Relaxed structures: R3m NiS(11-20) on Fm-3m Li2Te(110)

7 cells of NiS(11-20) on 4 of Li2Te(110), with [1-10-7] along [1-10]; the film is strained by +2.9% and −3.2% in the plane and +0.1% along its normal. The learned potential PET-MAD placed the film on the substrate, for up to three pairs of terminations. DFT then relaxed up to 6 Å on each side of the interface, with the rest of the substrate held and the rest of the film rigid, and the same atoms of each slab alone.

The interface (64 Li, 63 Ni, 63 S and 32 Te atoms), relaxed in r2SCAN+rVV10:
222
Lattice="9.1698 0 0 0 12.968 0 0 0 44.8" pbc="T T F"
Te 2.301 3.242 6.877
Te 6.886 3.242 6.877
Te 2.301 9.726 6.877
Te 6.886 9.726 6.877
Li 0.009 1.809 7.049
Li 4.594 1.809 7.049
Li 0.009 8.293 7.049
Li 4.594 8.293 7.049
Li 0.006 4.674 7.051
Li 4.591 4.674 7.051
Li 0.006 11.158 7.051
Li 4.591 11.158 7.051
Te 0.003 0 9.137
Te 4.587 0 9.137
Li 2.293 4.837 9.15
Li 6.878 4.837 9.15
Te 0.003 6.484 9.137
Te 4.587 6.484 9.137
Li 2.293 11.321 9.15
Li 6.878 11.321 9.15
Li 2.294 1.647 9.155
Li 6.878 1.647 9.155
Li 2.294 8.131 9.155
Li 6.878 8.131 9.155
Li 0 1.621 11.444
Li 4.585 1.621 11.444
Te 2.292 3.242 11.444
Te 6.877 3.242 11.444
Li 0 4.863 11.444
Li 4.585 4.863 11.444
Li 0 8.105 11.444
Li 4.585 8.105 11.444
Te 2.292 9.726 11.444
Te 6.877 9.726 11.444
Li 0 11.347 11.444
Li 4.585 11.347 11.444
Te 0 0 13.737
Te 4.585 0 13.737
Li 2.292 1.621 13.737
Li 6.877 1.621 13.737
Li 2.292 4.863 13.737
Li 6.877 4.863 13.737
Te 0 6.484 13.737
Te 4.585 6.484 13.737
Li 2.292 8.105 13.737
Li 6.877 8.105 13.737
Li 2.292 11.347 13.737
Li 6.877 11.347 13.737
Li 0 1.621 16.029
Li 4.585 1.621 16.029
Te 2.292 3.242 16.029
Te 6.877 3.242 16.029
Li 0 4.863 16.029
Li 4.585 4.863 16.029
Li 0 8.105 16.029
Li 4.585 8.105 16.029
Te 2.292 9.726 16.029
Te 6.877 9.726 16.029
Li 0 11.347 16.029
Li 4.585 11.347 16.029
Te 0 0 18.322
Te 4.585 0 18.322
Li 2.292 1.621 18.322
Li 6.877 1.621 18.322
Li 2.292 4.863 18.322
Li 6.877 4.863 18.322
Te 0 6.484 18.322
Te 4.585 6.484 18.322
Li 2.292 8.105 18.322
Li 6.877 8.105 18.322
Li 2.292 11.347 18.322
Li 6.877 11.347 18.322
Li 4.496 8.31 20.278
Li 4.578 11.185 20.437
Li 0.029 8.161 20.527
Te 2.235 9.771 20.539
Li 4.588 1.618 20.627
Li 0.028 1.734 20.619
Li 0.05 4.87 20.568
Te 2.353 3.306 20.654
Te 6.856 3.255 20.709
Li 4.628 4.985 20.697
Te 6.9 9.698 20.651
Li 0.062 11.45 20.674
Te 5.168 7.132 22.608
Li 2.55 8.097 22.643
Li 7.162 5.193 22.652
Te 4.311 12.564 22.655
Li 2.402 1.514 22.808
Te 0.246 6.657 22.786
Te 0.022 0.244 22.892
Li 6.994 11.448 22.914
Li 6.605 1.379 23.184
Li 1.809 4.493 23.191
Li 7.458 8.466 23.298
Li 1.845 11.151 23.522
S 3.87 5.544 24.002
S 8.646 10.173 24.607
S 0.663 3.224 24.992
S 7.096 4.863 24.985
S 2.27 8.661 24.992
S 3.31 1.69 25.105
S 6.193 12.46 25.117
Ni 0.084 8.082 25.208
Ni 4.112 11.841 25.198
Ni 1.206 0.94 25.337
Ni 7.744 2.776 25.504
Ni 5.024 4.449 25.51
Ni 2.477 6.449 25.457
Ni 6.595 10.201 25.493
S 7.242 8.148 26.111
S 2.091 11.925 26.079
S 8.521 0.923 26.523
Ni 1.005 10.035 26.476
S 4.675 10.172 26.543
Ni 4.843 0.828 26.61
S 5.883 2.71 26.568
Ni 2.175 2.773 26.663
Ni 8.762 4.625 26.687
S 3.172 4.693 26.655
Ni 6.334 6.29 26.683
S 0.602 6.517 26.657
Ni 3.607 8.352 26.742
Ni 7.527 12.038 26.808
Ni 8.881 8.404 27.754
Ni 3.625 12.104 27.764
Ni 2.45 6.575 27.932
Ni 0.99 1.124 27.96
Ni 7.636 2.871 27.97
Ni 4.932 4.845 28.001
Ni 6.291 10.406 28.02
S 4.79 7.05 28.065
S 8.642 10.62 28.123
S 3.255 1.318 28.188
S 0.685 3.283 28.216
S 1.99 8.74 28.216
S 5.877 12.531 28.208
S 7.222 4.991 28.282
S 7.881 7.854 29.718
S 2.638 11.546 29.716
S 0.022 0.447 29.789
S 6.571 2.295 29.801
S 3.947 4.157 29.799
S 1.354 6.023 29.796
S 5.269 9.731 29.815
Ni 6.917 0.109 30.111
Ni 4.297 1.961 30.111
Ni 1.677 3.814 30.111
Ni 8.227 5.666 30.111
Ni 5.607 7.519 30.111
Ni 2.987 9.372 30.111
Ni 0.367 11.224 30.111
S 5.054 0.122 31.362
Ni 8.113 1.832 31.363
S 2.434 1.975 31.362
Ni 5.494 3.685 31.363
S 8.983 3.827 31.362
Ni 2.873 5.537 31.363
S 6.364 5.68 31.362
Ni 0.254 7.39 31.363
S 3.744 7.532 31.362
Ni 6.803 9.242 31.363
S 1.124 9.385 31.362
Ni 4.184 11.095 31.363
S 7.674 11.238 31.362
Ni 1.564 12.947 31.363
Ni 6.916 0.109 32.615
Ni 4.297 1.962 32.615
Ni 1.677 3.814 32.615
Ni 8.226 5.667 32.615
Ni 5.607 7.52 32.615
Ni 2.987 9.372 32.615
Ni 0.367 11.225 32.615
S 0.029 0.446 32.951
S 6.579 2.299 32.951
S 3.959 4.151 32.951
S 1.339 6.004 32.951
S 7.889 7.856 32.951
S 5.269 9.709 32.951
S 2.649 11.562 32.951
S 3.386 1.37 34.554
S 0.766 3.223 34.554
S 7.316 5.075 34.554
S 4.696 6.928 34.554
S 2.076 8.78 34.554
S 8.626 10.633 34.554
S 6.006 12.486 34.554
Ni 1.05 1.093 34.739
Ni 7.6 2.946 34.739
Ni 4.98 4.798 34.739
Ni 2.36 6.651 34.739
Ni 8.91 8.504 34.739
Ni 6.29 10.356 34.739
Ni 3.67 12.209 34.739
Ni 4.977 0.738 36.075
Ni 2.357 2.591 36.075
Ni 8.907 4.443 36.075
Ni 6.287 6.296 36.075
Ni 3.667 8.148 36.075
Ni 1.047 10.001 36.075
Ni 7.597 11.854 36.075
S 8.905 0.519 36.419
S 6.286 2.371 36.419
S 3.666 4.224 36.419
S 1.046 6.077 36.419
S 7.596 7.929 36.419
S 4.976 9.782 36.419
S 2.356 11.634 36.419
Ni 1.716 0.521 37.263
Ni 8.266 2.374 37.263
Ni 5.646 4.226 37.263
Ni 3.026 6.079 37.263
Ni 0.406 7.931 37.263
Ni 6.956 9.784 37.263
Ni 4.336 11.637 37.263
S 3.784 0.682 37.954
S 1.164 2.534 37.954
S 7.714 4.387 37.954
S 5.094 6.239 37.954
S 2.474 8.092 37.954
S 9.024 9.945 37.954
S 6.404 11.797 37.954

The strained slab of R3m NiS(11-20) alone (63 Ni and 63 S atoms), relaxed in r2SCAN+rVV10:
126
Lattice="9.1698 0 0 0 12.968 0 0 0 26.88" pbc="T T F"
S 3.764 0.799 6.846
S 1.144 2.651 6.846
S 7.694 4.504 6.846
S 5.074 6.356 6.846
S 2.454 8.209 6.846
S 9.004 10.062 6.846
S 6.384 11.914 6.846
Ni 1.679 0.615 7.497
Ni 8.229 2.467 7.497
Ni 5.609 4.32 7.497
Ni 2.989 6.172 7.497
Ni 0.369 8.025 7.497
Ni 6.919 9.878 7.497
Ni 4.299 11.73 7.497
S 8.866 0.607 8.377
S 6.245 2.459 8.377
S 3.626 4.312 8.377
S 1.006 6.165 8.377
S 7.556 8.017 8.377
S 4.935 9.87 8.377
S 2.316 11.722 8.377
Ni 4.966 0.797 8.732
Ni 2.346 2.65 8.732
Ni 8.896 4.503 8.732
Ni 6.276 6.355 8.732
Ni 3.656 8.208 8.732
Ni 1.036 10.06 8.732
Ni 7.586 11.913 8.732
Ni 1.081 1.099 10.033
Ni 7.631 2.952 10.033
Ni 5.011 4.804 10.033
Ni 2.392 6.657 10.033
Ni 8.941 8.51 10.033
Ni 6.321 10.362 10.033
Ni 3.701 12.215 10.033
S 3.352 1.401 10.25
S 0.732 3.253 10.25
S 7.282 5.106 10.25
S 4.662 6.959 10.25
S 2.042 8.811 10.25
S 8.592 10.664 10.25
S 5.972 12.516 10.25
S 0.021 0.48 11.845
S 6.571 2.333 11.845
S 3.951 4.186 11.845
S 1.331 6.038 11.845
S 7.881 7.891 11.845
S 5.261 9.743 11.845
S 2.641 11.596 11.845
Ni 6.911 0.147 12.184
Ni 4.291 1.999 12.184
Ni 1.671 3.852 12.184
Ni 8.221 5.704 12.184
Ni 5.601 7.557 12.184
Ni 2.981 9.41 12.184
Ni 0.361 11.262 12.184
Ni 1.558 0.018 13.436
S 5.048 0.16 13.435
Ni 8.108 1.87 13.436
S 2.428 2.013 13.435
Ni 5.488 3.723 13.436
S 8.978 3.865 13.435
Ni 2.868 5.575 13.436
S 6.358 5.718 13.435
Ni 0.248 7.428 13.436
S 3.738 7.57 13.435
Ni 6.798 9.28 13.436
S 1.118 9.423 13.435
Ni 4.178 11.133 13.436
S 7.668 11.276 13.435
Ni 6.911 0.147 14.689
Ni 4.291 2 14.689
Ni 1.671 3.853 14.689
Ni 8.221 5.705 14.689
Ni 5.601 7.558 14.689
Ni 2.981 9.41 14.689
Ni 0.361 11.263 14.689
S 0.023 0.484 15.024
S 6.573 2.337 15.024
S 3.953 4.189 15.024
S 1.333 6.042 15.024
S 7.883 7.894 15.024
S 5.263 9.747 15.024
S 2.643 11.6 15.024
S 3.38 1.408 16.628
S 0.76 3.261 16.628
S 7.31 5.113 16.628
S 4.69 6.966 16.628
S 2.07 8.818 16.628
S 8.62 10.671 16.628
S 6 12.524 16.628
Ni 1.045 1.131 16.812
Ni 7.595 2.984 16.812
Ni 4.975 4.837 16.812
Ni 2.355 6.689 16.812
Ni 8.905 8.542 16.812
Ni 6.285 10.394 16.812
Ni 3.665 12.247 16.812
Ni 4.972 0.776 18.148
Ni 2.352 2.629 18.148
Ni 8.902 4.481 18.148
Ni 6.282 6.334 18.148
Ni 3.662 8.187 18.148
Ni 1.042 10.039 18.148
Ni 7.592 11.892 18.148
S 8.9 0.557 18.492
S 6.28 2.41 18.492
S 3.66 4.262 18.492
S 1.04 6.115 18.492
S 7.59 7.967 18.492
S 4.97 9.82 18.492
S 2.35 11.672 18.492
Ni 1.71 0.559 19.336
Ni 8.26 2.412 19.336
Ni 5.64 4.264 19.336
Ni 3.02 6.117 19.336
Ni 0.4 7.97 19.336
Ni 6.95 9.822 19.336
Ni 4.33 11.675 19.336
S 3.779 0.72 20.027
S 1.159 2.572 20.027
S 7.708 4.425 20.027
S 5.088 6.278 20.027
S 2.469 8.13 20.027
S 9.018 9.983 20.027
S 6.399 11.835 20.027

The interface (64 Li, 63 Ni, 63 S and 32 Te atoms), relaxed in r2SCAN+rVV10:
222
Lattice="9.1698 0 0 0 12.968 0 0 0 44.8" pbc="T T F"
Te 2.301 3.242 6.799
Te 6.886 3.242 6.799
Te 2.301 9.726 6.799
Te 6.886 9.726 6.799
Li 0.009 1.809 6.971
Li 4.594 1.809 6.971
Li 0.006 4.674 6.973
Li 4.591 4.674 6.973
Li 0.009 8.293 6.971
Li 4.594 8.293 6.971
Li 0.006 11.158 6.973
Li 4.591 11.158 6.973
Te 0.003 0 9.06
Te 4.587 0 9.06
Li 2.294 1.647 9.077
Li 6.878 1.647 9.077
Li 2.293 4.837 9.072
Li 6.878 4.837 9.072
Te 0.003 6.484 9.06
Te 4.587 6.484 9.06
Li 2.294 8.131 9.077
Li 6.878 8.131 9.077
Li 2.293 11.321 9.072
Li 6.878 11.321 9.072
Li 0 1.621 11.367
Li 4.585 1.621 11.367
Te 2.292 3.242 11.367
Te 6.877 3.242 11.367
Li 0 4.863 11.367
Li 4.585 4.863 11.367
Li 0 8.105 11.367
Li 4.585 8.105 11.367
Te 2.292 9.726 11.367
Te 6.877 9.726 11.367
Li 0 11.347 11.367
Li 4.585 11.347 11.367
Te 0 0 13.659
Te 4.585 0 13.659
Li 2.292 1.621 13.659
Li 6.877 1.621 13.659
Li 2.292 4.863 13.659
Li 6.877 4.863 13.659
Te 0 6.484 13.659
Te 4.585 6.484 13.659
Li 2.292 8.105 13.659
Li 6.877 8.105 13.659
Li 2.292 11.347 13.659
Li 6.877 11.347 13.659
Li 0 1.621 15.952
Li 4.585 1.621 15.952
Te 2.292 3.242 15.952
Te 6.877 3.242 15.952
Li 0 4.863 15.952
Li 4.585 4.863 15.952
Li 0 8.105 15.952
Li 4.585 8.105 15.952
Te 2.292 9.726 15.952
Te 6.877 9.726 15.952
Li 0 11.347 15.952
Li 4.585 11.347 15.952
Te 0 0 18.244
Te 4.585 0 18.244
Li 2.292 1.621 18.244
Li 6.877 1.621 18.244
Li 2.292 4.863 18.244
Li 6.877 4.863 18.244
Te 0 6.484 18.244
Te 4.585 6.484 18.244
Li 2.292 8.105 18.244
Li 6.877 8.105 18.244
Li 2.292 11.347 18.244
Li 6.877 11.347 18.244
Li 4.533 1.743 20.399
Li 9.149 4.719 20.376
Li 4.605 8.178 20.419
Li 0.005 11.19 20.379
Li 0 1.657 20.486
Te 6.854 3.223 20.528
Li 9.158 8.086 20.523
Li 4.582 11.368 20.528
Te 2.281 3.281 20.581
Li 4.582 4.888 20.571
Te 2.306 9.694 20.597
Te 6.865 9.724 20.556
Te 9.021 12.793 22.55
Te 9.152 6.269 22.579
Te 4.576 0.195 22.65
Te 4.772 6.618 22.686
Li 2.328 11.463 22.75
Li 2.137 1.569 22.761
Li 2.339 7.903 22.815
Li 6.897 1.702 22.904
Li 6.887 4.8 22.932
Li 7.052 8.115 22.882
Li 6.69 11.374 22.912
Li 2.464 5.032 23.351
S 8.592 9.249 24.703
S 7.349 3.301 24.889
Ni 0.891 12.773 24.878
S 0.947 1.921 24.962
Ni 8.837 7.169 24.962
S 5.827 10.574 25.027
S 4.513 4.899 25.104
S 1.833 7.114 25.109
S 2.99 12.401 25.053
Ni 8.075 1.306 25.377
Ni 6.737 8.71 25.602
Ni 5.335 2.979 25.656
Ni 3.93 10.82 26.091
Ni 2.77 5.544 26.225
S 6.038 0.889 26.384
S 8.663 12.329 26.467
S 7.598 6.436 26.577
Ni 9.071 10.217 26.594
S 4.917 8.021 26.651
S 2.071 10.008 26.736
S 3.576 2.473 26.777
S 1.022 4.432 26.794
Ni 3.877 0.286 26.949
Ni 7.984 4.112 26.939
Ni 6.703 11.363 26.931
Ni 5.403 5.803 26.996
Ni 2.604 7.911 26.985
Ni 1.406 2.213 27.069
Ni 7.605 0.369 28.11
S 6.163 3.974 28.23
S 7.574 9.556 28.212
S 4.849 11.323 28.169
S 2.136 0.196 28.322
Ni 5.234 1.968 28.263
S 8.722 2.166 28.296
S 3.569 5.736 28.324
Ni 6.57 7.586 28.252
Ni 4.071 9.3 28.337
Ni 2.653 3.783 28.406
Ni 0.039 5.671 28.355
S 0.983 7.591 28.445
Ni 1.323 11.152 28.428
Ni 6.75 11.339 29.441
Ni 4.046 0.195 29.498
Ni 8.004 3.936 29.517
Ni 5.454 5.75 29.524
Ni 2.848 7.568 29.537
Ni 0.199 9.417 29.538
Ni 1.428 2.025 29.551
S 6.33 0.485 29.87
S 3.784 2.367 29.89
S 1.135 4.194 29.933
S 7.696 6.092 29.889
S 5.117 7.91 29.898
S 2.528 9.76 29.876
S 9.005 11.532 29.954
S 0.494 1.442 31.441
S 7.044 3.294 31.441
S 4.424 5.147 31.441
S 1.804 6.999 31.441
S 8.354 8.852 31.441
S 5.734 10.705 31.441
S 3.114 12.557 31.441
Ni 7.383 1.104 31.778
Ni 4.763 2.957 31.778
Ni 2.143 4.81 31.778
Ni 8.693 6.662 31.778
Ni 6.073 8.515 31.778
Ni 3.453 10.367 31.778
Ni 0.833 12.22 31.778
Ni 2.03 0.975 33.029
S 5.52 1.118 33.029
Ni 8.58 2.828 33.029
S 2.9 2.97 33.029
Ni 5.96 4.68 33.029
S 0.28 4.823 33.029
Ni 3.34 6.533 33.029
S 6.83 6.676 33.029
Ni 0.72 8.386 33.029
S 4.21 8.528 33.029
Ni 7.27 10.238 33.029
S 1.59 10.381 33.029
Ni 4.65 12.091 33.029
S 8.14 12.233 33.029
Ni 7.401 1.091 34.261
Ni 4.781 2.944 34.261
Ni 2.161 4.797 34.261
Ni 8.711 6.649 34.261
Ni 6.091 8.502 34.261
Ni 3.471 10.354 34.261
Ni 0.851 12.207 34.261
S 0.44 1.51 34.589
S 6.99 3.362 34.589
S 4.37 5.215 34.589
S 1.75 7.068 34.589
S 8.3 8.92 34.589
S 5.68 10.773 34.589
S 3.06 12.625 34.589
S 6.833 0.382 36.274
S 4.213 2.234 36.274
S 1.593 4.087 36.274
S 8.143 5.939 36.274
S 5.523 7.792 36.274
S 2.903 9.645 36.274
S 0.283 11.497 36.274
Ni 3.365 0.35 36.621
Ni 0.745 2.202 36.621
Ni 7.295 4.055 36.621
Ni 4.675 5.907 36.621
Ni 2.055 7.76 36.621
Ni 8.605 9.613 36.621
Ni 5.985 11.465 36.621
Ni 8.712 0.292 37.27
Ni 6.092 2.144 37.27
Ni 3.472 3.997 37.27
Ni 0.852 5.849 37.27
Ni 7.402 7.702 37.27
Ni 4.782 9.555 37.27
Ni 2.162 11.407 37.27
S 1.642 0.536 38.013
S 8.192 2.389 38.013
S 5.572 4.242 38.013
S 2.952 6.094 38.013
S 0.332 7.947 38.013
S 6.882 9.799 38.013
S 4.262 11.652 38.013

The strained slab of R3m NiS(11-20) alone (63 Ni and 63 S atoms), relaxed in r2SCAN+rVV10:
126
Lattice="9.1698 0 0 0 12.968 0 0 0 26.88" pbc="T T F"
S 0.695 1.506 6.963
S 7.243 3.364 6.954
S 4.623 5.212 6.955
S 2.003 7.066 6.958
S 8.549 8.913 6.959
S 5.934 10.77 6.967
S 3.313 12.626 6.962
Ni 7.807 1.36 7.622
Ni 2.569 5.065 7.632
Ni 3.878 10.624 7.638
Ni 5.198 3.222 7.667
Ni 9.124 6.918 7.655
Ni 6.505 8.778 7.672
Ni 1.273 12.497 7.698
S 5.764 1.248 8.337
S 3.139 3.106 8.33
S 0.522 4.953 8.343
S 7.07 6.802 8.335
S 4.447 8.67 8.337
S 1.83 10.507 8.33
S 8.377 12.379 8.34
Ni 4.08 0.07 8.976
Ni 1.449 1.938 8.979
Ni 7.983 3.807 8.978
Ni 5.384 5.624 8.976
Ni 2.752 7.508 8.976
Ni 0.143 9.338 8.976
Ni 6.686 11.208 8.983
S 2.278 0.198 10.226
S 8.825 2.059 10.236
S 3.588 5.759 10.223
S 7.522 9.457 10.226
Ni 7.877 0.137 10.314
Ni 5.305 1.953 10.336
Ni 2.632 3.837 10.304
S 6.204 3.9 10.253
Ni 0.056 5.668 10.333
Ni 6.608 7.515 10.327
S 0.972 7.606 10.25
Ni 3.972 9.383 10.325
Ni 1.373 11.219 10.325
S 4.902 11.316 10.252
Ni 4.106 0.179 11.483
Ni 1.49 2.031 11.482
Ni 8.042 3.885 11.482
Ni 5.413 5.735 11.481
Ni 2.806 7.588 11.48
Ni 0.178 9.442 11.482
Ni 6.742 11.292 11.482
S 6.407 0.486 11.847
S 3.789 2.345 11.827
S 1.166 4.194 11.842
S 7.721 6.051 11.833
S 5.104 7.905 11.828
S 2.48 9.755 11.839
S 9.035 11.609 11.827
S 0.511 1.428 13.39
S 7.061 3.28 13.39
S 4.441 5.133 13.39
S 1.821 6.986 13.39
S 8.371 8.838 13.39
S 5.751 10.691 13.39
S 3.131 12.543 13.39
Ni 7.4 1.09 13.727
Ni 4.78 2.943 13.727
Ni 2.16 4.796 13.727
Ni 8.71 6.648 13.727
Ni 6.09 8.501 13.727
Ni 3.47 10.353 13.727
Ni 0.85 12.206 13.727
Ni 2.047 0.961 14.978
S 5.537 1.104 14.978
Ni 8.597 2.814 14.978
S 2.917 2.957 14.978
Ni 5.977 4.666 14.978
S 0.297 4.809 14.978
Ni 3.357 6.519 14.978
S 6.847 6.662 14.978
Ni 0.737 8.372 14.978
S 4.227 8.514 14.978
Ni 7.287 10.224 14.978
S 1.607 10.367 14.978
Ni 4.667 12.077 14.978
S 8.157 12.219 14.978
Ni 7.418 1.077 16.21
Ni 4.798 2.93 16.21
Ni 2.178 4.783 16.21
Ni 8.728 6.635 16.21
Ni 6.108 8.488 16.21
Ni 3.488 10.34 16.21
Ni 0.868 12.193 16.21
S 0.457 1.496 16.537
S 7.007 3.349 16.537
S 4.387 5.201 16.537
S 1.767 7.054 16.537
S 8.317 8.906 16.537
S 5.697 10.759 16.537
S 3.077 12.611 16.537
S 6.85 0.368 18.223
S 4.23 2.22 18.223
S 1.61 4.073 18.223
S 8.16 5.925 18.223
S 5.54 7.778 18.223
S 2.92 9.631 18.223
S 0.3 11.483 18.223
Ni 3.382 0.336 18.57
Ni 0.762 2.188 18.57
Ni 7.312 4.041 18.57
Ni 4.692 5.894 18.57
Ni 2.072 7.746 18.57
Ni 8.622 9.599 18.57
Ni 6.002 11.451 18.57
Ni 8.729 0.278 19.219
Ni 6.109 2.13 19.219
Ni 3.489 3.983 19.219
Ni 0.869 5.835 19.219
Ni 7.419 7.688 19.219
Ni 4.799 9.541 19.219
Ni 2.179 11.393 19.219
S 1.66 0.523 19.962
S 8.21 2.375 19.962
S 5.59 4.228 19.962
S 2.97 6.08 19.962
S 0.35 7.933 19.962
S 6.899 9.786 19.962
S 4.28 11.638 19.962

The interface (64 Li, 63 Ni, 63 S and 32 Te atoms), relaxed in r2SCAN+rVV10:
222
Lattice="9.1698 0 0 0 12.968 0 0 0 44.8" pbc="T T F"
Te 2.301 3.242 6.997
Te 6.886 3.242 6.997
Te 2.301 9.726 6.997
Te 6.886 9.726 6.997
Li 0.009 1.809 7.17
Li 4.594 1.809 7.17
Li 0.006 4.674 7.172
Li 4.591 4.674 7.172
Li 0.009 8.293 7.17
Li 4.594 8.293 7.17
Li 0.006 11.158 7.172
Li 4.591 11.158 7.172
Te 0.003 0 9.258
Te 4.587 0 9.258
Li 2.294 1.647 9.276
Li 6.878 1.647 9.276
Li 2.293 4.837 9.271
Li 6.878 4.837 9.271
Te 0.003 6.484 9.258
Te 4.587 6.484 9.258
Li 2.294 8.131 9.276
Li 6.878 8.131 9.276
Li 2.293 11.321 9.271
Li 6.878 11.321 9.271
Li 0 1.621 11.565
Li 4.585 1.621 11.565
Te 2.292 3.242 11.565
Te 6.877 3.242 11.565
Li 0 4.863 11.565
Li 4.585 4.863 11.565
Li 0 8.105 11.565
Li 4.585 8.105 11.565
Te 2.292 9.726 11.565
Te 6.877 9.726 11.565
Li 0 11.347 11.565
Li 4.585 11.347 11.565
Te 0 0 13.858
Te 4.585 0 13.858
Li 2.292 1.621 13.858
Li 6.877 1.621 13.858
Li 2.292 4.863 13.858
Li 6.877 4.863 13.858
Te 0 6.484 13.858
Te 4.585 6.484 13.858
Li 2.292 8.105 13.858
Li 6.877 8.105 13.858
Li 2.292 11.347 13.858
Li 6.877 11.347 13.858
Li 0 1.621 16.15
Li 4.585 1.621 16.15
Te 2.292 3.242 16.15
Te 6.877 3.242 16.15
Li 0 4.863 16.15
Li 4.585 4.863 16.15
Li 0 8.105 16.15
Li 4.585 8.105 16.15
Te 2.292 9.726 16.15
Te 6.877 9.726 16.15
Li 0 11.347 16.15
Li 4.585 11.347 16.15
Te 0 0 18.443
Te 4.585 0 18.443
Li 2.292 1.621 18.443
Li 6.877 1.621 18.443
Li 2.292 4.863 18.443
Li 6.877 4.863 18.443
Te 0 6.484 18.443
Te 4.585 6.484 18.443
Li 2.292 8.105 18.443
Li 6.877 8.105 18.443
Li 2.292 11.347 18.443
Li 6.877 11.347 18.443
Li 4.592 11.091 20.438
Li 0.013 8.277 20.515
Li -0.001 1.804 20.594
Li 4.579 4.705 20.566
Li 4.595 1.593 20.741
Te 2.273 3.29 20.698
Li 9.165 4.99 20.746
Te 2.321 9.687 20.688
Li 0.084 11.392 20.733
Li 4.595 7.994 20.786
Te 6.874 9.688 20.766
Te 6.87 3.291 20.864
Te 4.514 12.498 22.683
Te 0.171 0.332 22.799
Te 9.102 7 22.821
Li 7.115 11.518 22.85
Li 2.363 8.071 22.934
Li 2.597 1.65 22.966
Te 4.06 5.718 23.127
Li 7.067 5.097 23.152
Li 2.048 11.267 23.151
Li 6.644 1.434 23.348
Li 1.484 4.629 23.435
Li 6.702 8.262 23.396
S 3.493 8.589 24.994
S 0.79 10.264 24.99
S 4.794 1.237 25.148
S 2.088 2.855 25.072
S 8.693 4.685 25.119
Ni 1.086 0.952 25.223
S 6.172 6.661 25.206
Ni 9.126 8.285 25.184
Ni 3.929 12.247 25.19
S 7.33 12.199 25.158
Ni 5.155 4.804 25.328
Ni 2.858 6.534 25.301
Ni 8.049 2.743 25.578
Ni 6.792 10.255 25.647
Ni 5.298 8.447 26.243
Ni 2.668 10.301 26.159
Ni 6.588 1.002 26.34
Ni 3.964 2.882 26.305
Ni 1.407 4.723 26.267
Ni 8.008 6.482 26.321
Ni 0.047 12.031 26.266
S 6.247 3.255 26.582
S 1.151 6.893 26.588
S 4.925 10.629 26.583
S 2.293 12.458 26.557
S 7.651 8.6 26.718
S 8.838 1.161 26.813
S 3.563 4.961 26.758
S 5.569 0.406 28.243
S 2.963 2.241 28.226
S 0.357 4.097 28.233
S 4.285 7.834 28.222
S 1.68 9.686 28.203
S 8.204 11.472 28.243
S 6.907 5.955 28.26
Ni 3.28 0.058 28.554
Ni 0.702 1.903 28.614
Ni 7.222 3.772 28.573
Ni 4.612 5.635 28.598
Ni 2.016 7.49 28.565
Ni 8.587 9.296 28.601
Ni 5.913 11.177 28.569
S 1.443 0.07 29.831
Ni 4.497 1.777 29.829
S 7.981 1.926 29.831
Ni 1.887 3.642 29.842
S 5.366 3.777 29.822
Ni 8.445 5.48 29.84
S 2.747 5.645 29.834
Ni 5.818 7.343 29.839
S 0.152 7.475 29.814
Ni 3.203 9.193 29.831
S 6.684 9.335 29.817
Ni 0.576 11.047 29.84
S 4.056 11.193 29.809
Ni 7.121 12.887 29.845
Ni 3.302 0.07 31.085
Ni 0.682 1.923 31.085
Ni 7.232 3.775 31.085
Ni 4.612 5.628 31.085
Ni 1.992 7.48 31.085
Ni 8.542 9.333 31.085
Ni 5.922 11.185 31.085
S 5.584 0.407 31.421
S 2.964 2.259 31.421
S 0.344 4.112 31.421
S 6.894 5.964 31.421
S 4.274 7.817 31.421
S 1.654 9.669 31.421
S 8.204 11.522 31.421
S 8.858 1.333 32.986
S 6.238 3.185 32.986
S 3.618 5.038 32.986
S 0.998 6.891 32.986
S 7.548 8.743 32.986
S 4.928 10.596 32.986
S 2.308 12.448 32.986
Ni 6.604 1.01 33.332
Ni 3.984 2.862 33.332
Ni 1.364 4.715 33.332
Ni 7.914 6.567 33.332
Ni 5.294 8.42 33.332
Ni 2.674 10.272 33.332
Ni 0.054 12.125 33.332
S 4.75 1.012 34.536
S 2.13 2.865 34.536
S 8.68 4.718 34.536
S 6.06 6.57 34.536
S 3.44 8.423 34.536
S 0.82 10.275 34.536
S 7.37 12.128 34.536
Ni 1.099 0.969 34.61
Ni 7.649 2.822 34.61
Ni 5.029 4.674 34.61
Ni 2.409 6.527 34.61
Ni 8.959 8.379 34.61
Ni 6.339 10.232 34.61
Ni 3.72 12.085 34.61
Ni 6.573 0.877 35.833
Ni 3.953 2.729 35.833
Ni 1.333 4.582 35.833
Ni 7.883 6.435 35.833
Ni 5.263 8.287 35.833
Ni 2.643 10.14 35.833
Ni 0.023 11.992 35.833
S 8.565 1.675 36.288
S 5.945 3.528 36.288
S 3.325 5.381 36.288
S 0.705 7.233 36.288
S 7.255 9.086 36.288
S 4.635 10.938 36.288
S 2.015 12.791 36.288
Ni 1.431 1.793 37.15
Ni 7.981 3.645 37.15
Ni 5.361 5.498 37.15
Ni 2.741 7.35 37.15
Ni 0.121 9.203 37.15
Ni 6.671 11.056 37.15
Ni 4.051 12.908 37.15
S 6.078 0.072 37.83
S 3.458 1.924 37.83
S 0.839 3.777 37.83
S 7.388 5.63 37.83
S 4.769 7.482 37.83
S 2.148 9.335 37.83
S 8.698 11.187 37.83
